Relaxed structures from a DFT study of Ge on B's site beside a vacancy of N in free-standing monolayer h-BN

They can include metastable forms and reference structures, such as a clean host or a free molecule. Learned potentials proposed many of the starting structures, and made any amorphous part.

A slab (B80GeN80, charge +1, net moment 1 μB), relaxed in rev-vdW-DF2:
161
Lattice="22.5838 0 0 -11.2919 19.5581 0 0 0 16" pbc="T T F"
B 1.415 2.174 7.692
N 1.256 3.574 7.803
N 9.929 18.871 7.82
N 2.597 1.437 7.878
B 3.847 2.185 7.922
N 3.79 3.621 7.877
B 2.535 4.336 7.856
B 5.049 4.356 7.917
N 2.513 5.771 7.897
N 5.03 5.796 7.918
B 1.256 6.495 7.934
B 3.774 6.512 7.913
B 6.286 6.528 7.944
N 1.253 7.938 7.946
N 3.766 7.955 7.927
N 6.279 7.973 7.948
B 2.51 8.676 7.937
B 5.022 8.69 7.939
N 2.508 10.122 7.946
N 5.02 10.136 7.941
B 3.762 10.854 7.941
B 6.274 10.867 7.948
N 3.761 12.302 7.937
N 6.273 12.316 7.938
B 2.506 13.024 7.946
B 5.014 13.031 7.929
B 7.527 13.045 7.943
N 2.504 14.474 7.941
N 5.011 14.48 7.916
N 7.525 14.497 7.924
B 3.754 15.2 7.924
B 6.261 15.204 7.908
B 8.777 15.225 7.931
N 3.749 16.651 7.922
N 6.252 16.655 7.896
N 8.772 16.682 7.899
B 2.496 17.377 7.943
B 4.993 17.377 7.915
B 7.495 17.376 7.896
B 10.023 17.414 7.904
N 4.979 18.829 7.938
N 7.456 18.828 7.932
B 5.083 0 8.037
B 7.562 0 8.03
B 10.048 0 8.003
B 12.536 0 7.972
B 15.022 0.001 7.953
B 17.501 0 7.96
Ge 0 0.508 8.007
N 5.07 1.45 7.992
N 7.556 1.451 8.009
N 10.046 1.451 7.999
N 12.538 1.451 7.981
N 15.028 1.451 7.975
N 17.513 1.45 8
B 6.319 2.183 7.986
B 8.803 2.182 7.999
B 11.292 2.181 7.992
B 13.78 2.182 7.985
B 16.265 2.183 8.001
N 6.295 3.629 7.956
N 8.794 3.63 7.989
N 11.292 3.631 7.997
N 13.789 3.63 8.002
N 16.289 3.629 8.031
B 0 4.307 7.992
B 7.548 4.359 7.97
B 10.044 4.359 7.994
B 12.54 4.36 8.004
B 15.036 4.359 8.022
N 0 5.746 7.987
N 7.537 5.805 7.963
N 10.041 5.808 7.995
N 12.543 5.808 8.014
N 15.046 5.805 8.035
B -1.256 6.495 8.037
B 8.79 6.534 7.981
B 11.292 6.535 8.008
B 13.793 6.534 8.028
B 16.297 6.528 8.05
N -1.254 7.938 8.021
N 8.786 7.981 7.982
N 11.292 7.983 8.012
N 13.797 7.981 8.034
N 16.305 7.973 8.049
B -2.51 8.676 8.035
B 0 8.67 7.983
B 7.533 8.703 7.965
B 10.039 8.708 7.998
B 12.544 8.708 8.026
B 15.05 8.703 8.044
N -2.508 10.122 8.029
N 0 10.117 7.984
N 7.531 10.151 7.963
N 10.039 10.158 7.998
N 12.545 10.158 8.031
B -1.254 10.847 8.008
B 1.254 10.847 7.963
B -3.763 10.854 8.043
B 8.785 10.88 7.977
B 11.292 10.884 8.016
B 13.799 10.88 8.047
N -3.761 12.302 8.049
N -1.253 12.296 8.009
N 1.253 12.296 7.965
N 8.785 12.331 7.967
N 11.292 12.337 8.017
B -2.506 13.024 8.033
B 0 13.022 7.987
B 10.038 13.059 7.985
B 12.545 13.059 8.046
N -2.504 14.474 8.038
N 0 14.472 7.987
N 10.04 14.517 7.972
B -1.251 15.199 8.013
B 1.251 15.199 7.962
B 11.292 15.245 8.017
N -1.249 16.649 8.011
N 1.249 16.649 7.961
N 11.292 16.716 8.017
B -2.496 17.377 8.034
B 0 17.377 7.986
N -2.491 18.828 8.025
N 0 18.828 7.986
N 2.491 18.828 7.951
B 8.673 19.546 7.957
N 19.986 1.438 8.125
B 18.737 2.186 8.072
N 18.794 3.622 8.11
B 20.049 4.336 8.128
B 17.535 4.356 8.069
N -2.513 5.772 8.079
N 17.554 5.797 8.066
B 18.81 6.513 8.066
N -3.766 7.955 8.051
B 17.561 8.69 8.051
N -5.02 10.136 8.051
N 15.052 10.151 8.05
B -6.274 10.867 8.057
N -6.273 12.316 8.068
N 13.798 12.331 8.059
B -7.527 13.045 8.075
B -5.014 13.031 8.067
N -7.525 14.497 8.095
N -5.011 14.48 8.081
N 12.544 14.517 8.061
B -8.777 15.225 8.096
B -6.261 15.205 8.1
B -3.754 15.2 8.063
N -8.771 16.682 8.127
N -6.252 16.655 8.111
N -3.749 16.651 8.063
B -10.023 17.414 8.125
B -7.495 17.376 8.119
B -4.993 17.377 8.079
N -7.456 18.828 8.077
N -4.979 18.829 8.053
B -8.673 19.546 8.056
N -1.256 3.575 8.186
N -9.928 18.872 8.204
B 21.168 2.176 8.308

A slab (B80GeN80), relaxed in rev-vdW-DF2:
161
Lattice="22.5838 0 0 -11.2919 19.5581 0 0 0 16" pbc="T T F"
B 7.513 0.001 7.198
B 10.032 0.002 7.172
B 12.552 0.002 7.173
B 15.071 0.001 7.202
N 7.502 1.45 7.205
N 10.03 1.451 7.18
N 12.554 1.451 7.184
N 15.081 1.45 7.214
B 6.236 2.168 7.241
B 8.767 2.17 7.198
B 11.292 2.171 7.189
B 13.817 2.17 7.206
N 8.772 3.619 7.215
N 11.292 3.62 7.208
N 13.812 3.619 7.226
B 7.514 4.34 7.239
B 10.033 4.341 7.221
B 12.551 4.341 7.227
N 10.034 5.79 7.245
N -1.255 12.32 7.239
N 1.256 12.32 7.233
B -2.512 13.044 7.242
B 0 13.045 7.221
B 2.512 13.044 7.231
N -2.512 14.493 7.22
N 0 14.493 7.196
N 2.512 14.493 7.21
B -3.769 15.216 7.239
B -1.257 15.217 7.195
B 1.257 15.217 7.191
B 3.77 15.216 7.229
N -3.771 16.665 7.217
N -1.257 16.666 7.177
N 1.258 16.666 7.174
N 3.772 16.665 7.211
B -2.516 17.389 7.187
B 0 17.389 7.169
B 2.516 17.389 7.184
B 5.03 17.387 7.247
N -5.034 18.837 7.224
N -2.518 18.838 7.178
N 0 18.838 7.165
N 2.518 18.838 7.179
N 5.034 18.838 7.226
N 4.966 1.45 7.276
N 17.618 1.45 7.286
B 3.693 2.164 7.33
B 16.347 2.168 7.254
B 18.891 2.164 7.341
N 3.732 3.612 7.322
N 6.251 3.617 7.251
N 16.333 3.617 7.269
N 18.852 3.613 7.338
B 4.998 4.338 7.286
B 15.07 4.34 7.255
B 17.586 4.338 7.305
N 2.5 5.795 7.348
N 5.006 5.788 7.29
N 7.519 5.789 7.256
N 12.55 5.79 7.252
N 15.065 5.789 7.273
N 17.578 5.788 7.312
B -3.757 6.519 7.332
B 3.757 6.519 7.312
B 6.265 6.514 7.276
B 8.778 6.514 7.261
B 11.292 6.514 7.263
B 13.806 6.514 7.274
B 16.319 6.514 7.296
N -3.761 7.968 7.318
N -1.255 7.978 7.33
N 1.255 7.978 7.321
N 3.761 7.968 7.298
N 6.269 7.963 7.285
N 8.78 7.963 7.288
N 11.292 7.963 7.297
N 13.804 7.963 7.3
N 16.315 7.963 7.305
B -5.017 8.692 7.309
B -2.51 8.7 7.312
B 0 8.703 7.31
B 2.511 8.7 7.298
B 5.017 8.692 7.289
B 7.526 8.689 7.296
B 10.037 8.688 7.312
B 12.547 8.688 7.317
B 15.058 8.689 7.311
N -5.018 10.141 7.304
N -2.51 10.147 7.287
N 0 10.149 7.277
N 2.51 10.147 7.273
N 5.019 10.141 7.285
N 7.528 10.138 7.318
N 15.056 10.138 7.332
B -6.274 10.865 7.322
B -3.766 10.87 7.287
B -1.256 10.873 7.267
B 1.256 10.873 7.26
B 3.766 10.87 7.27
B 6.275 10.866 7.305
N -6.275 12.314 7.329
N -3.766 12.318 7.27
N 3.766 12.318 7.255
N 6.275 12.314 7.314
B -5.022 13.041 7.294
B 5.022 13.041 7.279
N -5.023 14.49 7.284
N 5.023 14.49 7.271
B -6.279 15.213 7.337
B 6.28 15.213 7.327
N -6.281 16.661 7.326
N 6.281 16.661 7.32
B -5.03 17.387 7.251
B -6.295 19.555 7.276
B 6.294 19.556 7.281
N 2.395 1.442 7.416
N 20.189 1.442 7.422
B -1.127 2.189 7.436
B 1.127 2.189 7.431
N -1.227 3.625 7.428
N 1.227 3.625 7.42
B -2.492 4.345 7.382
B 2.492 4.345 7.368
B 0 4.382 7.413
N -2.5 5.795 7.364
N 0 5.816 7.383
B -1.256 6.534 7.362
B 1.256 6.534 7.354
N 10.037 10.137 7.355
N 12.547 10.137 7.36
B 8.783 10.864 7.357
B 11.292 10.863 7.39
B 13.8 10.864 7.367
N 8.784 12.312 7.401
N 13.8 12.312 7.409
B 7.531 13.039 7.369
B 15.053 13.038 7.38
N -7.531 14.486 7.401
N 7.531 14.486 7.391
B -7.538 17.383 7.421
B 7.538 17.383 7.418
N -7.536 18.833 7.375
N 7.536 18.833 7.376
N 11.292 12.31 7.457
B 10.039 13.04 7.472
B 12.545 13.04 7.476
B 8.785 15.211 7.497
B 13.799 15.211 7.503
N -8.784 16.656 7.548
N 8.784 16.656 7.544
N 10.039 14.486 7.556
N 12.545 14.486 7.56
B -8.792 19.536 7.575
B 8.792 19.536 7.578
B 11.292 15.218 7.65
N 11.292 16.66 7.82
B -10.025 17.387 7.787
B 10.025 17.387 7.786
N -9.945 18.812 7.958
N 9.944 18.811 7.96
Ge 0 0.274 8.835

A slab (B80GeN80, charge -1, net moment 1 μB), relaxed in rev-vdW-DF2:
161
Lattice="22.5838 0 0 -11.2919 19.5581 0 0 0 16" pbc="T T F"
B 7.499 0 7.103
B 10.028 0.001 7.087
B 12.556 0.001 7.086
B 15.085 0 7.102
N 7.489 1.449 7.118
N 10.025 1.45 7.097
N 12.558 1.449 7.093
N 15.095 1.448 7.106
B 8.755 2.166 7.124
B 11.292 2.167 7.11
B 13.829 2.166 7.112
B 16.375 2.162 7.142
N 11.292 3.616 7.149
N 13.819 3.615 7.148
N -3.777 16.667 7.145
N -1.259 16.669 7.124
N 1.259 16.669 7.131
B -2.522 17.391 7.114
B 0 17.391 7.109
B 2.521 17.39 7.125
N -5.046 18.837 7.121
N -2.524 18.839 7.09
N 0 18.839 7.084
N 2.524 18.838 7.093
N 5.046 18.836 7.127
B 4.972 -0.001 7.167
N 4.94 1.448 7.175
N 17.644 1.446 7.161
B 3.635 2.152 7.237
B 6.209 2.163 7.161
B 18.949 2.151 7.219
N 6.237 3.613 7.204
N 8.764 3.615 7.167
N 16.346 3.612 7.173
N 18.871 3.608 7.247
B 7.499 4.333 7.21
B 10.027 4.335 7.183
B 12.556 4.335 7.172
B 15.084 4.332 7.181
B 17.611 4.326 7.228
N 10.032 5.785 7.238
N 12.552 5.785 7.223
N 15.071 5.784 7.227
B 13.812 6.507 7.248
B -2.513 13.049 7.246
N -5.026 14.492 7.242
N -2.514 14.497 7.197
N 0 14.499 7.199
N 2.514 14.497 7.222
B -3.774 15.22 7.192
B -1.259 15.221 7.171
B 1.258 15.221 7.182
B 3.774 15.219 7.222
N -6.289 16.663 7.249
N 3.776 16.666 7.165
B -5.042 17.39 7.164
B 5.041 17.389 7.182
B 6.32 19.556 7.167
N 2.348 1.438 7.284
N 20.236 1.437 7.276
B -0.99 2.165 7.3
B 0.99 2.165 7.31
N 3.712 3.609 7.278
B 4.972 4.327 7.264
N 4.997 5.784 7.318
N 7.512 5.784 7.263
N 17.587 5.784 7.273
B -3.745 6.512 7.331
B 6.253 6.506 7.309
B 8.771 6.507 7.276
B 11.292 6.507 7.258
B 16.33 6.506 7.263
N -3.758 7.969 7.334
N 6.265 7.96 7.343
N 8.777 7.957 7.328
N 11.292 7.957 7.316
N 13.806 7.958 7.295
N 16.318 7.96 7.293
B -5.012 8.689 7.311
B 12.549 8.683 7.332
B 15.062 8.684 7.307
N -5.018 10.142 7.308
N 15.057 10.135 7.334
N -2.511 10.154 7.327
B -6.274 10.865 7.319
B -3.766 10.873 7.301
B -1.256 10.879 7.321
B 1.255 10.879 7.338
B 3.765 10.873 7.345
N -6.276 12.314 7.316
N -3.767 12.322 7.27
N -1.256 12.327 7.273
N 1.255 12.328 7.289
N 3.766 12.322 7.312
B -5.025 13.045 7.275
B 2.513 13.049 7.275
B 5.024 13.045 7.321
B 0 13.051 7.254
N 5.025 14.492 7.282
B -6.286 15.217 7.286
B 6.285 15.217 7.321
N 6.289 16.662 7.273
B -7.553 17.39 7.343
N -7.557 18.834 7.267
N 7.557 18.833 7.273
N -1.21 3.627 7.419
N 1.209 3.627 7.435
B -2.464 4.331 7.36
B 2.463 4.331 7.388
N -2.493 5.796 7.384
N 2.492 5.796 7.417
B -1.253 6.539 7.425
B 1.252 6.539 7.443
B 3.744 6.512 7.374
N -1.256 7.99 7.402
N 1.254 7.99 7.421
N 3.757 7.969 7.38
B -2.509 8.703 7.357
B -0.001 8.709 7.399
B 2.508 8.704 7.391
B 5.011 8.689 7.362
B 7.521 8.684 7.352
B 10.035 8.683 7.35
N 5.017 10.141 7.36
N 7.526 10.135 7.381
N 10.036 10.132 7.405
N 12.547 10.132 7.386
N -0.001 10.159 7.356
N 2.51 10.154 7.36
B 6.273 10.865 7.371
B 8.782 10.862 7.414
B 11.292 10.861 7.432
B 13.801 10.862 7.38
N 6.275 12.314 7.367
N 13.799 12.31 7.419
B 7.532 13.04 7.411
B 15.051 13.041 7.369
N -7.534 14.486 7.372
N 7.533 14.486 7.408
B 7.553 17.39 7.359
B -0.001 4.391 7.456
N -0.001 5.836 7.466
N 8.784 12.31 7.453
N 11.292 12.307 7.501
B 10.039 13.042 7.518
B 12.544 13.042 7.501
B 8.789 15.217 7.51
B 13.794 15.218 7.487
N -8.79 16.657 7.508
N 8.79 16.657 7.524
B -8.826 19.549 7.481
B 8.827 19.549 7.48
N 10.04 14.485 7.593
N 12.545 14.485 7.579
B 11.292 15.227 7.682
N 11.293 16.662 7.849
B -10.027 17.405 7.783
B 10.028 17.405 7.788
N -9.948 18.819 7.942
N 9.95 18.82 7.942
Ge 0.001 0.276 8.916
